Relaxed structures: amorphous SiO2/HfO2 with an oxide layer of 75% Ho and 25% W

Each slab has the added oxide between SiO2 below and HfO2 above. Learned potentials melted, quenched and relaxed it. DFT then relaxed only its middle, for up to 12 steps.

A slab (Hf24Ho6O111Si24W2), relaxed in r2SCAN:
167
Lattice="10.5 0 0 0 10.5 0 0 0 30" pbc="T T F"
O 5.003 0.852 5.449
O 7.592 0.254 5.459
O 8.409 8.034 5.464
O 2.281 0.068 5.735
O 10.147 10.115 5.685
O 7.334 5.437 5.836
O 4.732 4.597 5.899
O 6.743 2.852 6.004
Si 8.635 9.6 5.986
Si 6.46 1.243 6.119
Si 3.574 0.929 6.247
O 3.147 2.494 6.202
O 2.041 4.934 6.172
O 9.927 5.965 6.269
Si 8.407 6.592 6.294
Si 6.264 4.363 6.454
Si 3.355 4.049 6.587
Si 0.918 10.482 6.633
Si 0.693 5.272 7.04
O 0.814 1.424 7.356
O 8.428 9.501 7.595
O 3.861 0.274 7.723
O 6.341 0.931 7.711
O 0.218 3.897 7.705
O 7.872 6.981 7.786
O 0.94 9.397 7.837
O 5.873 8.886 7.902
O 6.105 4.55 8.086
O 3.555 4.084 8.213
O 1.153 6.205 8.268
Si 7.405 8.448 8.291
Si 0.314 2.493 8.446
Si 5.293 10.36 8.364
O 9.287 2.164 8.839
Si 4.897 4.13 9.126
Si 0.299 9.496 9.348
O 1.246 2.55 9.748
O 9.392 10.237 9.691
O 5.439 2.709 9.754
O 0.052 7.974 9.829
Si 1.073 6.702 9.852
O 7.462 8.405 9.872
O 5.309 10.425 9.938
Si 9.047 1.243 10.167
O 1.379 10.347 10.217
O 4.627 5.05 10.404
O 2.388 7.37 10.649
O 3.21 1.491 10.715
O 7.607 1.571 10.83
Si 1.503 1.372 10.864
O 0.484 5.547 10.853
Si 4.284 0.363 11.072
Si 6.212 2.31 11.121
O 10.162 1.428 11.343
Ho 7.588 7.612 11.739
O 3.754 9.522 11.714
Si 5.232 4.968 11.924
O 6.227 3.636 12.04
Si 2.679 8.316 11.982
O 5.273 1.276 12.065
O 6.062 6.257 12.194
Si 0.026 5.636 12.442
O 1.697 1.444 12.515
O 9.122 6.405 12.556
O 1.4 8.966 12.662
O 3.975 4.636 12.937
O 8.49 9.469 12.917
Ho 0.089 0.044 13.115
O 3.705 7.485 13.05
O 10.409 4.093 13.243
Ho 3.398 2.442 13.31
O 1.282 6.322 13.271
O 6.486 8.136 13.795
Si 4.864 7.917 14.213
Hf 2.812 5.779 14.316
O 2.118 3.801 14.55
W 8.066 8.887 14.602
O 0.264 1.63 14.81
O 4.551 9.332 14.85
W 10.434 3.406 14.936
O 10.016 9.02 14.861
O 4.624 6.568 15.111
O 3.395 1.477 15.215
O 8.68 3.114 15.167
O 2.124 8.126 15.381
O 7.52 10.212 15.529
O 8.147 7.335 15.689
O 10.282 5.105 15.897
Si 0.699 8.601 15.913
O 4.88 3.687 16.015
Ho 3.228 10.089 16.286
O 2.545 5.401 16.43
Hf 2.982 2.991 16.509
Ho 6.919 3.159 16.539
O 0.978 10.057 16.636
O 0.894 3.136 16.802
O 0.223 7.495 17.011
O 7.031 5.265 17.101
Si 7.475 6.826 17.079
Ho 4.713 5.648 17.178
O 6.068 7.631 17.277
Hf 0.879 5.643 17.477
O 2.541 1.382 17.847
Hf 0.479 1.26 17.918
O 6.691 1.843 18.131
O 9.28 10.395 18.195
O 9.366 2.592 18.309
O 3.639 3.858 18.301
O 8.509 7.133 18.304
O 4.001 9.829 18.333
O 3.649 6.996 18.512
Hf 10.15 8.6 18.826
Hf 5.272 8.394 19.008
Hf 7.786 0.747 19.25
O 1.032 4.519 19.272
O 0.897 7.062 19.33
O 1.09 9.932 19.307
O 6.71 9.614 19.509
O 1.025 2.029 19.84
O 6.08 6.721 19.848
Hf 2.877 0.017 19.862
Hf 9.901 3.31 20.035
Hf 2.719 3.361 19.958
Hf 2.64 6.834 20.184
Hf 7.937 6.764 20.285
O 9.132 8.411 20.537
O 3.703 1.685 20.579
O 8.954 5.072 20.567
O 3.65 8.643 20.589
O 8.861 1.696 20.681
O 3.459 5.116 20.68
O 2.423 3.38 22.295
O 7.671 3.384 22.306
O 2.42 6.884 22.3
O 7.667 6.886 22.312
O 2.418 10.375 22.295
O 7.666 10.379 22.308
O 4.952 3.379 22.497
O 10.199 3.381 22.501
O 4.95 6.88 22.493
O 10.196 6.881 22.5
O 4.947 10.377 22.502
O 10.195 10.377 22.504
Hf 3.838 1.628 22.779
Hf 9.086 1.629 22.79
Hf 3.836 5.129 22.778
Hf 9.084 5.13 22.793
Hf 3.833 8.628 22.781
Hf 9.08 8.629 22.795
Hf 1.176 3.377 23.884
Hf 6.421 3.378 23.89
Hf 1.171 6.878 23.886
Hf 6.416 6.879 23.893
Hf 1.175 10.375 23.885
Hf 6.42 10.377 23.893
O 2.469 1.626 24.249
O 0.029 1.629 24.313
O 5.274 1.63 24.312
O 7.716 1.631 24.261
O 0.028 5.131 24.315
O 2.47 5.125 24.253
O 5.273 5.131 24.31
O 7.716 5.126 24.267
O 0.027 8.626 24.317
O 2.469 8.631 24.259
O 5.273 8.625 24.312
O 7.716 8.633 24.273

A slab (Hf24Ho6O111Si24W2), relaxed in r2SCAN:
167
Lattice="10.5 0 0 0 10.5 0 0 0 30" pbc="T T F"
O 1.678 7.81 5.492
O 2.26 10.498 5.725
O 1.025 2.388 5.935
O 1.518 5.007 5.99
O 9.948 6.637 5.957
O 4.038 8.484 6.144
O 7.526 5.428 6.263
Si 1.042 6.544 6.274
Si 2.509 8.99 6.25
Si 2.102 1.363 6.6
O 3.497 2.172 6.59
O 5.216 6.1 6.625
O 5.747 3.474 6.665
Si 0.705 3.779 6.71
O 9.637 4.157 6.683
O 5.687 0.768 6.75
Si 9.001 5.64 6.812
Si 6.244 4.941 7.111
Si 4.978 2.168 7.205
Si 4.938 7.596 7.153
O 6.199 8.6 7.425
O 2.074 9.091 7.803
O 1.365 6.654 7.873
Si 6.011 10.142 7.892
O 1.629 1.094 8.149
O 0.963 3.523 8.312
O 8.922 6.267 8.304
O 4.189 7.248 8.521
O 7.383 0.137 8.559
O 9.574 1.588 8.608
O 6.573 4.87 8.718
O 4.911 2.234 8.848
Si 1.471 7.997 8.798
O 4.709 10.22 8.917
Si 0.591 2.062 8.952
O 10.448 8.305 9.225
Si 8.236 1.189 9.427
Si 6.028 3.378 9.509
Si 9.37 7.143 9.597
O 7.396 2.547 9.752
Si 3.879 7.371 10.101
O 2.305 7.768 10.15
O 8.347 8.096 10.434
O 0.941 2.043 10.495
Si 4.434 10.107 10.547
O 10.025 6.008 10.573
O 8.665 0.358 10.741
O 4.757 8.502 10.844
O 5.281 3.774 10.879
O 3.968 5.964 10.854
O 2.956 10.4 11.041
Si 8.901 9.357 11.367
O 5.433 0.55 11.451
Si 4.066 4.555 11.588
O 2.677 3.751 11.653
Si 1.344 2.808 11.859
O 10.393 9.232 11.909
Si 9.96 5.31 12.006
O 0.04 3.783 12.118
Ho 1.642 10.125 12.643
O 8.552 5.182 12.706
O 7.911 9.313 12.652
Si 5.632 1.252 12.904
O 6.74 2.382 12.873
O 1.416 1.709 12.986
O 0.573 6.12 12.965
O 4.534 4.908 13.138
O 4.269 1.744 13.656
Ho 8.389 3.32 13.742
O 6.151 0.1 13.992
Si 7.754 10.184 13.968
O 8.82 0.918 14.155
O 1.728 8.144 14.368
O 5.703 7.314 14.462
W 5.422 5.592 14.592
W 0.646 6.701 14.684
O 2.625 10.491 14.748
O 6.888 4.666 14.927
Si 3.506 1.355 15.038
O 9.443 6.98 14.958
O 10.066 2.78 15.2
O 7.72 9.291 15.29
O 2.666 2.608 15.595
O 1.185 5.228 15.568
Si 9.685 1.161 15.69
O 10.452 10.116 15.692
O 4.339 5.484 15.993
Ho 5.65 9.165 16
Hf 1.983 9.251 16.239
O 4.447 0.762 16.262
O 8.266 1.207 16.588
Hf 1.123 3.364 16.579
O 3.721 8.174 16.64
Ho 9.105 8.458 16.633
O 0.777 7.668 16.676
O 0.233 1.569 17.02
O 6.956 7.612 17.099
Hf 4.03 6.401 17.894
O 10.34 4.302 18.091
O 2.545 4.965 18.138
O 2.055 10.144 18.212
O 5.998 10.118 18.179
O 2.17 2.376 18.328
O 5.71 5.111 18.323
Hf 7.654 0.938 18.413
Ho 4.156 1.147 18.433
O 9.326 9.946 18.41
Ho 0.754 6.358 18.54
O 9.155 7.124 18.529
Hf 7.157 6.55 18.724
O 6.201 2.277 18.777
Hf 0.517 1.179 18.935
O 2.686 7.431 18.976
O 5.296 7.473 19.151
O 9.086 2.046 19.275
Hf 2.419 3.798 19.907
Hf 5.67 3.872 19.931
Hf 9.608 3.858 19.93
Hf 9.285 8.759 20.024
Hf 2.192 9.024 19.975
Hf 5.909 9.153 19.99
O 4.052 2.607 20.076
O 7.668 4.823 20.19
O 0.54 7.865 20.164
O 7.49 7.819 20.292
O 4.066 10.115 20.276
O 0.735 2.622 20.355
O 4.071 5.112 20.448
O 0.673 5.152 20.447
O 7.573 10.394 20.381
O 0.591 10.338 20.46
O 2.357 3.945 22.089
O 5.859 3.945 22.09
O 9.36 3.947 22.092
O 2.359 9.195 22.078
O 5.856 9.198 22.078
O 9.359 9.201 22.076
O 2.358 1.222 22.272
O 5.858 1.222 22.276
O 9.358 1.226 22.274
O 2.359 6.469 22.283
O 5.86 6.47 22.282
O 9.359 6.472 22.272
Hf 0.608 0.107 22.56
Hf 4.107 0.106 22.558
Hf 7.608 0.108 22.559
Hf 0.608 5.355 22.573
Hf 4.109 5.355 22.574
Hf 7.609 5.354 22.574
Hf 2.358 2.688 23.668
Hf 5.858 2.688 23.67
Hf 9.359 2.688 23.672
Hf 2.359 7.944 23.665
Hf 5.86 7.944 23.664
Hf 9.359 7.942 23.659
O 0.61 3.981 24.045
O 4.107 3.981 24.043
O 7.607 3.981 24.046
O 0.607 9.233 24.03
O 4.106 9.235 24.032
O 7.605 9.234 24.028
O 0.608 1.538 24.091
O 4.107 1.539 24.088
O 7.608 1.539 24.092
O 0.604 6.794 24.094
O 4.109 6.794 24.097
O 7.612 6.795 24.094

A slab (Hf24Ho6O111Si24W2), relaxed in r2SCAN:
167
Lattice="10.5 0 0 0 10.5 0 0 0 30" pbc="T T F"
O 5.72 2.302 5.431
O 0.426 2.668 5.366
O 3.056 2.138 5.488
O 8.345 2.953 5.518
O 6.562 4.777 5.997
Si 6.883 3.196 6.126
Si 9.728 3.36 6.226
Si 4.426 1.811 6.279
Si 1.737 2.535 6.322
O 4.343 6.039 6.321
O 10.031 4.957 6.352
O 3.531 8.483 6.399
O 1.696 6.511 6.5
O 4.562 0.267 6.655
Si 3.181 6.99 6.901
Si 5.746 5.693 7.045
O 1.871 3.975 7.09
Si 0.891 5.282 7.192
O 1.403 1.349 7.398
O 6.633 6.939 7.534
Si 4.098 9.515 7.522
O 4.299 2.592 7.702
O 6.863 2.815 7.721
O 9.836 2.84 7.781
O 9.449 0.381 8.256
Si 0.095 1.511 8.353
O 5.412 4.876 8.407
O 5.341 8.984 8.411
Si 5.512 3.273 8.521
O 3.284 7.019 8.536
O 7.892 8.933 8.583
O 0.522 5.616 8.73
Si 6.588 8.017 8.738
O 2.936 9.624 8.674
O 0.847 8.088 9.11
Si 2.441 8.202 9.293
O 8.721 6.716 9.36
Si 8.513 10.158 9.361
Si 10.249 6.823 9.527
O 0.406 1.882 9.911
O 7.391 0.603 10.004
O 5.523 2.851 10.097
O 6.303 7.581 10.312
O 9.342 9.57 10.64
O 3.083 8.123 10.784
O 0.009 7.113 11.187
O 6.38 5.076 11.328
Si 0.706 2.384 11.394
Si 5.479 3.755 11.439
O 1.322 3.868 11.594
Si 6.315 6.676 11.629
Si 10.224 8.641 11.592
Ho 6.287 0.529 11.701
O 1.091 9.515 11.777
O 1.898 1.423 11.925
O 3.974 4.023 11.863
O 4.18 0.086 11.973
Si 3.356 7.381 12.175
O 2.451 6.074 12.317
O 9.866 2.321 12.361
O 4.904 6.959 12.416
O 6.094 2.646 12.542
Si 2.54 4.475 12.475
W 2.538 10.292 12.599
O 7.461 7.058 12.773
O 9.55 8.677 13.08
O 7.059 9.697 13.121
O 2.969 8.515 13.28
Si 7.995 8.476 13.483
Si 9.522 2.825 13.872
O 2.537 4.095 14.048
Si 6.472 3.067 14.131
O 6.462 4.692 14.084
O 2.228 0.365 14.244
O 9.655 4.424 14.183
O 7.977 2.429 14.283
O 0.19 2.256 14.884
Ho 8.068 5.792 15.046
O 2.119 6.394 15.046
O 8.132 8.005 15.065
O 5.321 2.789 15.203
Ho 0.967 4.424 15.548
Ho 4.602 4.833 15.506
O 1.124 8.912 15.78
Hf 0.986 0.591 15.876
O 3.918 8.834 15.861
W 2.443 7.676 16.184
O 9.67 0.113 16.34
O 9.839 5.91 16.533
O 3.181 0.597 16.628
O 6.424 5.651 16.567
O 5.932 0.186 16.675
Ho 9.427 8.554 16.724
O 2.921 4.038 16.767
Si 4.467 10.068 16.776
O 3.835 6.625 17.058
O 1.049 1.911 17.444
Hf 3.058 2.29 17.667
O 1.464 7.13 17.672
O 8.201 7.179 18.31
O 0.834 9.668 18.292
O 4.935 2.101 18.383
O 4.519 9.627 18.359
O 8.139 9.744 18.406
O 7.987 1.923 18.464
O 1.062 4.7 18.518
Hf 6.537 5.824 18.542
Hf 6.456 0.702 18.631
Ho 9.845 0.746 18.58
O 8.181 4.601 18.567
Hf 9.802 5.831 18.611
O 4.696 4.817 18.689
Hf 2.863 5.766 18.66
O 2.768 2.46 19.65
O 2.948 7.444 19.793
O 6.143 7.434 19.767
O 10.1 7.435 19.846
Hf 8.134 8.541 19.965
Hf 1.173 8.793 19.983
O 10.005 2.264 20.126
Hf 8.123 3.221 20.081
Hf 4.794 3.322 20.099
Hf 4.534 8.71 20.097
Hf 1.07 3.478 20.167
O 6.394 2.118 20.396
O 6.388 9.928 20.407
O 6.455 4.67 20.482
O 9.863 4.772 20.523
O 9.838 9.906 20.512
O 2.825 4.793 20.553
O 2.859 9.906 20.581
O 1.124 3.559 22.183
O 4.626 3.559 22.179
O 8.133 3.557 22.183
O 1.123 8.81 22.172
O 4.625 8.811 22.173
O 8.129 8.806 22.175
O 1.123 0.837 22.366
O 4.627 0.837 22.369
O 8.127 0.834 22.364
O 1.121 6.084 22.375
O 4.623 6.083 22.376
O 8.126 6.083 22.375
Hf 2.871 4.97 22.665
Hf 6.374 4.971 22.666
Hf 9.874 4.966 22.669
Hf 2.873 10.223 22.653
Hf 6.375 10.22 22.656
Hf 9.875 10.217 22.652
Hf 1.123 2.302 23.762
Hf 4.626 2.306 23.761
Hf 8.127 2.299 23.762
Hf 1.122 7.558 23.758
Hf 4.622 7.559 23.759
Hf 8.125 7.556 23.761
O 2.876 3.597 24.136
O 6.373 3.597 24.136
O 9.875 3.594 24.144
O 9.874 8.849 24.131
O 2.871 8.85 24.125
O 6.37 8.852 24.131
O 2.874 1.156 24.181
O 6.379 1.155 24.185
O 9.873 1.151 24.182
O 2.871 6.409 24.189
O 6.374 6.411 24.188
O 9.872 6.407 24.192

A slab (Hf24Ho6O111Si24W2), relaxed in r2SCAN:
167
Lattice="10.5 0 0 0 10.5 0 0 0 30" pbc="T T F"
O 8.34 2.939 5.376
O 9.342 5.638 5.615
O 2.795 9.296 5.806
O 0.24 7.899 5.939
O 4.373 0.968 5.964
O 0.444 3.66 5.974
Si 9.357 4.074 6.062
O 2.63 5.498 6.08
O 7.881 7.636 6.336
O 5.598 9.187 6.386
O 5.832 3.13 6.504
Si 9.432 7.019 6.483
Si 4.148 9.952 6.511
O 2.979 3.093 6.581
Si 1.805 4.212 6.706
O 5.072 6.774 6.673
Si 1.552 8.604 6.679
Si 4.413 2.364 6.812
Si 7.42 2.819 6.784
Si 6.339 7.835 6.95
Si 3.541 6.37 7.128
O 8.438 3.956 7.46
O 2.469 7.542 7.543
O 0.802 9.751 7.542
O 7.462 1.465 7.717
O 9.897 6.681 8.023
O 3.784 10.035 8.104
O 1.189 4.68 8.162
O 4.423 2.023 8.4
O 3.766 5.393 8.403
O 6.7 7.83 8.528
Si 0.62 0.262 8.782
O 9.77 1.144 8.768
O 1.883 1.278 8.782
Si 3.447 0.871 8.965
Si 0.252 5.694 9.024
Si 8.202 1.289 9.172
Si 3.288 5.964 9.84
O 1.659 6.278 9.858
Si 6.018 7.382 9.943
O 7.608 0.07 10.023
O 4.397 7.197 10.013
O 8.104 2.574 10.1
O 9.657 5.466 10.248
O 0.673 9.916 10.217
O 7.012 6.173 10.329
O 3.738 0.825 10.563
O 3.856 4.795 10.777
O 5.626 2.631 10.927
O 6.324 8.566 10.976
Si 8.32 5.761 11.207
O 9.062 8.721 11.191
Si 7.598 9.493 11.228
Si 7.159 2.871 11.359
Si 0.124 9.155 11.545
Si 4.405 1.825 11.663
O 7.724 4.335 11.762
O 0.972 7.854 12.021
O 3.314 2.92 12.332
Si 3.76 4.556 12.372
O 8.429 6.492 12.646
O 2.725 5.771 12.71
O 7.383 2.238 12.812
O 7.404 9.927 12.754
O 10.386 10.027 12.923
O 4.908 1.065 12.974
Si 1.883 7.092 13.186
O 5.104 4.499 13.252
O 2.813 8.142 13.908
Ho 7.113 4.339 13.972
Ho 8.659 8.357 13.958
O 0.742 6.315 14.14
Hf 6.902 0.848 14.251
O 10.129 1.871 14.467
O 1.957 0.302 14.579
Ho 3.613 2.013 14.673
O 2.044 3.763 14.656
W 0.206 0.149 14.777
O 6.009 7.862 15.035
O 8.444 10.367 15.009
Ho 4.226 9.041 15.243
O 5.266 0.461 15.337
O 7.519 2.579 15.341
O 10.454 8.898 15.359
W 1.27 5.116 15.485
O 8.337 7.185 15.738
O 10.05 4.266 15.755
O 6.546 5.265 15.825
O 2.749 6.131 15.907
Si 6.774 6.861 16.039
Hf 9.293 2.524 16.276
O 4.276 3.586 16.255
O 2.761 1.556 16.606
O 10.445 0.816 16.715
O 0.585 6.229 17.012
Si 3.096 2.975 17.216
Ho 9.634 7.894 17.346
O 3.87 8.536 17.301
O 1.786 3.99 17.382
O 6.421 6.95 17.622
Hf 2.325 7.256 17.626
Ho 5.65 4.571 17.821
O 1.084 8.91 18.009
O 6.768 2.671 18.273
O 9.509 3.078 18.322
O 8.947 9.639 18.424
O 4.003 6.152 18.484
O 3.999 2.843 18.604
O 9.201 6.155 18.617
Hf 0.314 0.164 18.671
O 5.921 9.893 18.657
Hf 0.277 4.821 18.817
Hf 5.225 8.041 18.894
Hf 5.575 1.235 19.101
O 1.486 6.544 19.321
O 1.668 1.375 19.388
O 7.003 4.695 19.78
Hf 8.119 3.004 19.901
O 6.902 7.901 20.082
O 1.691 4.233 20.16
Hf 8.117 9.695 20.234
O 7.162 1.151 20.298
Hf 2.864 2.594 20.342
Hf 3.105 5.898 20.339
Hf 8.171 6.337 20.294
O 9.712 0.579 20.442
O 4.361 1.164 20.65
O 9.514 4.477 20.592
O 4.187 7.69 20.579
O 4.237 4.317 20.744
O 9.371 8.004 20.723
O 3.085 2.66 22.346
O 8.337 2.66 22.336
O 3.086 6.159 22.347
O 8.338 6.16 22.336
O 3.085 9.662 22.347
O 8.336 9.661 22.337
O 0.364 2.657 22.536
O 5.611 2.656 22.541
O 0.364 6.157 22.534
O 5.611 6.155 22.54
O 0.363 9.656 22.538
O 5.611 9.656 22.541
Hf 4.498 0.906 22.833
Hf 9.75 0.906 22.821
Hf 4.498 4.405 22.833
Hf 9.75 4.407 22.821
Hf 4.499 7.906 22.831
Hf 9.751 7.906 22.821
Hf 1.833 2.655 23.929
Hf 7.087 2.655 23.923
Hf 1.833 6.155 23.928
Hf 7.087 6.155 23.922
Hf 1.833 9.655 23.929
Hf 7.087 9.655 23.923
O 0.686 0.906 24.349
O 3.127 0.909 24.305
O 8.38 0.908 24.293
O 3.127 4.406 24.304
O 8.38 4.408 24.291
O 3.128 7.908 24.303
O 8.379 7.907 24.291
O 5.94 0.905 24.354
O 0.686 4.407 24.35
O 5.94 4.406 24.354
O 0.686 7.905 24.351
O 5.94 7.905 24.354

A slab (Hf24Ho6O111Si24W2), relaxed in r2SCAN:
167
Lattice="10.5 0 0 0 10.5 0 0 0 30" pbc="T T F"
O 6.88 1.986 5.501
O 9.453 3.037 5.491
O 0.9 5.006 5.594
O 8.8 5.603 5.715
O 7.811 8.13 5.736
O 8.746 0.333 5.874
O 3.539 5.602 5.892
O 6.226 5.941 5.994
Si 8.409 1.913 6.077
Si 9.922 4.499 6.111
O 1.839 7.519 6.105
O 4.389 0.881 6.153
O 4.967 3.49 6.2
Si 7.684 6.596 6.337
Si 5.539 1.998 6.424
Si 2.026 5.938 6.358
O 10.185 8.838 6.423
O 2.057 10.131 6.405
Si 4.941 5.082 6.511
Si 8.664 9.329 6.484
Si 1.22 8.806 6.848
Si 3.386 0.126 7.195
O 8.416 2.32 7.648
O 10.035 4.465 7.74
O 3.985 9.291 7.881
O 5.978 1.661 7.97
O 1.813 5.718 7.959
O 7.998 6.759 7.952
O 8.048 9.364 8.004
O 4.933 5.23 8.114
O 3.024 1.074 8.438
O 1.68 3.224 8.537
O 1.264 8.725 8.469
Si 0.859 4.606 8.654
O 5.887 7.891 8.663
Si 7.259 2.281 8.763
Si 7.469 8.053 8.804
O 6.815 3.768 9.229
Si 4.512 8.521 9.182
Si 2.848 2.423 9.282
Si 5.335 4.399 9.411
O 4.227 3.208 9.573
O 3.284 7.64 9.761
O 7.614 1.39 10.027
Si 1.796 8.332 9.952
O 0.566 4.503 10.27
O 7.895 7.974 10.336
O 5.005 9.648 10.3
O 5.308 5.453 10.63
O 9.983 2.138 10.833
O 2.18 2.27 10.777
O 0.749 7.425 10.815
O 2.076 9.623 10.918
Si 0.752 3.095 11.146
Si 8.707 1.211 11.212
O 9.077 10.131 11.172
Si 8.216 8.856 11.646
Si 5.262 10 11.854
Si 5.289 4.969 12.177
O 6.327 3.76 12.327
O 6.703 9.222 12.333
O 5.136 1.002 12.407
Si 0.301 7.449 12.41
Si 2.404 9.59 12.528
O 8.056 1.453 12.632
O 3.767 4.495 12.594
O 9.243 7.992 12.554
O 0.995 3.292 12.702
O 4.049 9.119 12.655
Ho 3.18 2.336 13.035
O 1.406 8.454 13.172
O 2.262 0.461 13.262
O 0.455 6.144 13.284
O 5.515 6.091 13.326
Hf 6.677 2.381 13.736
Ho 10.131 4.221 14.194
Ho 5.3 8.102 14.347
O 4.724 3.006 14.533
O 8.171 3.305 14.601
Hf 4.045 5.044 14.645
O 3.581 6.988 15.006
O 2.16 4.612 15.119
Ho 1.425 6.857 15.455
O 6.567 1.428 15.635
O 0.196 2.713 15.619
O 6.823 7.069 15.562
O 9.991 5.828 15.738
O 5.844 9.471 15.796
O 5.208 4.905 16.346
Ho 8.688 2.166 16.551
Si 6.585 0.074 16.677
O 7.78 4.827 16.82
O 3.03 2.364 16.863
Ho 5.113 2.646 16.935
Hf 1.534 3.51 16.863
W 6.523 6.137 16.998
O 8.138 0.092 17.087
O 1.434 8.368 17.109
O 1.428 5.593 17.383
Hf 9.502 5.548 17.611
O 5.598 0.519 17.941
O 7.151 2.797 17.927
O 10.072 3.592 17.915
O 5.244 6.873 18.096
O 7.844 6.818 18.269
O 0.335 0.008 18.394
O 3.177 10.086 18.625
W 1.651 9.235 18.674
O 4.971 3.51 19.029
O 1.842 3.676 19.082
O 10.278 6.844 19.059
Hf 1.728 5.947 19.315
O 2.775 7.663 19.404
Hf 6.986 3.334 19.739
O 8.621 4.705 19.783
Hf 4.878 0.185 19.873
O 8.717 1.927 19.902
Hf 10.278 3.326 19.991
Hf 4.724 6.91 20.048
Hf 9.676 0.1 20.084
Hf 8.636 6.958 20.237
Hf 3.483 3.32 20.266
O 8.565 8.884 20.251
O 3.442 1.408 20.379
O 3.384 5.409 20.371
O 5.506 8.764 20.448
O 0.836 9.087 20.402
O 6.209 5.495 20.523
O 0.63 1.623 20.607
O 6.14 1.64 20.578
O 0.579 5.115 20.682
O 4.683 3.481 22.179
O 9.932 3.476 22.171
O 4.683 6.981 22.178
O 9.93 6.979 22.171
O 4.684 10.483 22.178
O 9.933 10.481 22.175
O 1.963 3.482 22.366
O 7.211 3.483 22.372
O 1.962 6.98 22.37
O 7.212 6.984 22.378
O 1.963 10.48 22.369
O 7.213 10.485 22.373
Hf 0.848 1.73 22.652
Hf 6.097 1.734 22.662
Hf 0.85 5.229 22.653
Hf 6.1 5.233 22.663
Hf 0.85 8.73 22.654
Hf 6.1 8.735 22.661
Hf 3.433 3.481 23.761
Hf 8.688 3.481 23.759
Hf 3.436 6.98 23.762
Hf 8.69 6.981 23.762
Hf 3.435 10.48 23.761
Hf 8.687 10.483 23.761
O 4.733 1.731 24.138
O 9.985 1.731 24.131
O 4.734 5.232 24.137
O 9.986 5.229 24.128
O 4.734 8.73 24.134
O 9.986 8.726 24.13
O 2.29 1.733 24.177
O 7.542 1.734 24.186
O 2.291 5.23 24.183
O 7.544 5.232 24.189
O 2.291 8.731 24.184
O 7.544 8.737 24.188
